Relaxed crystal structures

VO (C2/m), no spin, relaxed in r2SCAN:
{"group": "C2/m", "cell": {"a": 8.948, "b": 3.96, "c": 5.707, "beta": 107.68}, "sites": [["V", "2c", 0, 0, 0.5], ["V", "4i", 0.354, 0, 0.1947], ["V", "4i", 0.368, 0, 0.6567], ["O", "2b", 0, 0.5, 0], ["O", "4i", 0.174, 0, 0.3442], ["O", "4i", 0.1829, 0, 0.8236]]}
